Relaxed crystal structures

Sc2Cu3Al5 (Cmc21), relaxed in r2SCAN:
{"group": "Cmc2_1", "cell": {"a": 4.055, "b": 23.889, "c": 6.518}, "sites": [["Sc", "4a", 0, 0.0198, 0], ["Sc", "4a", 0, 0.3254, 0.0304], ["Cu", "4a", 0, 0.109, 0.7448], ["Cu", "4a", 0, 0.2724, 0.5404], ["Cu", "4a", 0, 0.4533, 0.7799], ["Al", "4a", 0, 0.0987, 0.3582], ["Al", "4a", 0, 0.2076, 0.8348], ["Al", "4a", 0, 0.2096, 0.2409], ["Al", "4a", 0, 0.3765, 0.5092], ["Al", "4a", 0, 0.446, 0.1686]]}

ScAgAl2 (Pnma), relaxed in r2SCAN:
{"group": "Pnma", "cell": {"a": 6.662, "b": 4.278, "c": 10.069}, "sites": [["Sc", "4c", 0.2247, 0.25, 0.1766], ["Ag", "4c", 0.4476, 0.25, 0.9072], ["Al", "4c", 0.071, 0.25, 0.8361], ["Al", "4c", 0.299, 0.25, 0.4657]]}

ScAgAl2 (P4/mmm), relaxed in r2SCAN:
{"group": "P4/mmm", "cell": {"a": 4.136, "c": 4.118}, "sites": [["Sc", "1a", 0, 0, 0], ["Ag", "1c", 0.5, 0.5, 0], ["Al", "2e", 0, 0.5, 0.5]]}

La2CuGa (Pmmn), relaxed in r2SCAN:
{"group": "Pmmn", "origin": 2, "cell": {"a": 4.725, "b": 7.572, "c": 5.557}, "sites": [["La", "4e", 0.25, 0.5179, 0.2092], ["Cu", "2a", 0.25, 0.25, 0.6093], ["Ga", "2b", 0.25, 0.75, 0.6819]]}

La2CuGa (Amm2), relaxed in r2SCAN:
{"group": "Amm2", "cell": {"a": 4.42, "b": 4.755, "c": 9.975}, "sites": [["La", "2a", 0, 0, 0.14], ["La", "2b", 0.5, 0, 0.8391], ["Cu", "2a", 0, 0, 0.434], ["Ga", "2b", 0.5, 0, 0.5357]]}

Cu4AuAl (C2/m), relaxed in r2SCAN:
{"group": "C2/m", "cell": {"a": 8.393, "b": 3.696, "c": 5.298, "beta": 109.02}, "sites": [["Cu", "4i", 0.3256, 0, 0.6573], ["Cu", "4i", 0.3351, 0, 0.1775], ["Au", "2a", 0, 0, 0], ["Al", "2c", 0, 0, 0.5]]}

LaAu2Al3 (P6/mmm), relaxed in r2SCAN:
{"group": "P6/mmm", "cell": {"a": 5.643, "c": 4.28}, "sites": [["La", "1a", 0, 0, 0], ["Au", "2c", "1/3", "2/3", 0], ["Al", "3g", 0.5, 0, 0.5]]}
